Relaxed surfaces of HfZrNiP (P21/m)

Miller indices refer to the conventional cell with roughly a = 5.2 Å, b = 3.6 Å, c = 7.4 Å, beta = 110.1°. A slab's termination, or an adsorbate's site, needn't be the most stable one. Unless it was free, the lattice is the bulk crystal's, which may come from another functional.

A (012) slab (8 Hf, 8 Ni, 8 P and 8 Zr atoms), relaxed in RPBE:
32
Lattice="5.2392 0 0 -2.5466 10.1651 0 0 0 23.4979" pbc="T T F"
P 1.273 0.943 7.487
Ni 2.646 6.048 7.692
Zr 1.344 3.552 7.843
Hf 2.663 8.708 7.828
Zr 3.964 1.499 8.246
P 4.031 4.215 8.185
Hf 0.087 6.708 8.324
Ni 0.067 9.352 8.268
Ni 2.683 3.43 10.013
P -1.273 8.473 10.082
Zr 1.29 1.012 10.224
Hf 2.625 6.092 10.226
Zr 1.39 9.143 10.725
Hf 0.053 4.06 10.774
P 3.959 1.693 10.9
Ni 0.028 6.728 10.884
Ni 2.665 0.815 12.614
P -1.266 5.85 12.598
Hf 2.64 3.483 12.724
Zr -1.244 8.565 12.773
Hf 0.068 1.451 13.272
Zr 1.403 6.531 13.274
P 1.419 9.235 13.416
Ni 0.01 4.113 13.485
Hf 2.605 0.834 15.173
Ni 0.079 8.356 15.23
P 3.901 3.328 15.312
Zr -1.271 6.044 15.252
Zr 1.349 3.991 15.655
Hf 2.722 9 15.67
Ni 0.047 1.495 15.806
P 1.42 6.6 16.011

A (012) slab with F added as an adsorbate (1 F, 16 Hf, 16 Ni, 16 P and 16 Zr atoms), relaxed in RPBE with the first 32 atoms held:
65
Lattice="10.4784 0 0 -2.5466 10.1651 0 0 0 23.4979" pbc="T T F"
P 1.273 0.943 6.237
P 6.512 0.943 6.237
Ni 2.646 6.048 6.442
Ni 7.885 6.048 6.442
Zr 1.344 3.552 6.593
Zr 6.583 3.552 6.593
Hf 2.663 8.708 6.578
Hf 7.903 8.708 6.578
P 4.031 4.215 6.935
P 9.27 4.215 6.935
Zr 3.964 1.499 6.996
Zr 9.203 1.499 6.996
Ni 0.067 9.352 7.018
Ni 5.306 9.352 7.018
Hf 0.087 6.708 7.074
Hf 5.326 6.708 7.074
Ni 2.683 3.43 8.763
Ni 7.922 3.43 8.763
P -1.273 8.473 8.832
P 3.966 8.473 8.832
Zr 1.29 1.012 8.974
Zr 6.529 1.012 8.974
Hf 2.625 6.092 8.976
Hf 7.864 6.092 8.976
Hf 0.053 4.06 9.524
Hf 5.292 4.06 9.524
Zr 1.39 9.143 9.475
Zr 6.629 9.143 9.475
P 3.959 1.693 9.65
P 9.198 1.693 9.65
Ni 0.028 6.728 9.634
Ni 5.267 6.728 9.634
P -1.267 5.849 11.343
Ni 2.672 0.806 11.364
Ni 7.906 0.81 11.362
P 3.968 5.86 11.355
Hf 2.644 3.477 11.471
Hf 7.874 3.482 11.47
Zr -1.233 8.569 11.521
Zr 4 8.573 11.537
Hf 0.075 1.451 12.018
Hf 5.307 1.459 12.009
Zr 1.403 6.532 12.011
Zr 6.641 6.525 12.017
Ni 0.003 4.109 12.222
Ni 5.241 4.119 12.232
P 1.432 9.232 12.212
P 6.665 9.232 12.166
Hf 2.613 0.835 13.921
Hf 7.862 0.844 13.901
Zr -1.272 6.045 13.993
Zr 3.961 6.045 14.008
Ni 0.097 8.36 13.973
Ni 5.307 8.36 13.956
P 3.899 3.337 14.073
P 9.139 3.327 14.052
Zr 1.341 3.97 14.396
Zr 6.589 4.01 14.395
Hf 7.973 8.994 14.418
Ni 5.304 1.53 14.499
Ni 0.042 1.487 14.554
P 1.374 6.554 14.721
Hf 2.716 9.03 14.747
P 6.652 6.621 14.763
F 2.862 9.129 16.672

A (012) slab with F added as an adsorbate (1 F, 16 Hf, 16 Ni, 16 P and 16 Zr atoms), relaxed in RPBE with the first 32 atoms held:
65
Lattice="10.4784 0 0 -2.5466 10.1651 0 0 0 23.4979" pbc="T T F"
P 1.273 0.943 6.237
P 6.512 0.943 6.237
Ni 2.646 6.048 6.442
Ni 7.885 6.048 6.442
Zr 1.344 3.552 6.593
Zr 6.583 3.552 6.593
Hf 2.663 8.708 6.578
Hf 7.903 8.708 6.578
P 4.031 4.215 6.935
P 9.27 4.215 6.935
Zr 3.964 1.499 6.996
Zr 9.203 1.499 6.996
Ni 0.067 9.352 7.018
Ni 5.306 9.352 7.018
Hf 0.087 6.708 7.074
Hf 5.326 6.708 7.074
Ni 2.683 3.43 8.763
Ni 7.922 3.43 8.763
P -1.273 8.473 8.832
P 3.966 8.473 8.832
Zr 1.29 1.012 8.974
Zr 6.529 1.012 8.974
Hf 2.625 6.092 8.976
Hf 7.864 6.092 8.976
Hf 0.053 4.06 9.524
Hf 5.292 4.06 9.524
Zr 1.39 9.143 9.475
Zr 6.629 9.143 9.475
P 3.959 1.693 9.65
P 9.198 1.693 9.65
Ni 0.028 6.728 9.634
Ni 5.267 6.728 9.634
P -1.257 5.838 11.343
P 3.972 5.843 11.339
Ni 2.661 0.812 11.382
Ni 7.902 0.806 11.362
Hf 2.633 3.469 11.498
Hf 7.881 3.479 11.467
Zr -1.246 8.556 11.519
Zr 3.982 8.561 11.523
Hf 0.067 1.438 12.03
Hf 5.297 1.445 12.037
Zr 1.401 6.526 12.018
Zr 6.643 6.517 12.007
P 6.655 9.215 12.146
Ni 0.018 4.099 12.241
Ni 5.259 4.115 12.213
P 1.398 9.236 12.186
Hf 7.858 0.808 13.921
Hf 2.573 0.863 14.023
P 3.975 3.349 13.983
P 9.161 3.343 14.04
Zr -1.255 6.035 13.988
Zr 3.962 6.03 13.991
Ni 5.304 8.328 13.964
Ni 0.071 8.375 13.999
Zr 6.609 3.965 14.399
Hf 7.934 8.922 14.392
Hf 2.711 8.998 14.43
Zr 1.385 3.962 14.456
Ni -0.148 1.414 14.625
Ni 5.287 1.488 14.572
P 1.42 6.579 14.748
P 6.654 6.567 14.751
F 1.791 2.12 15.688
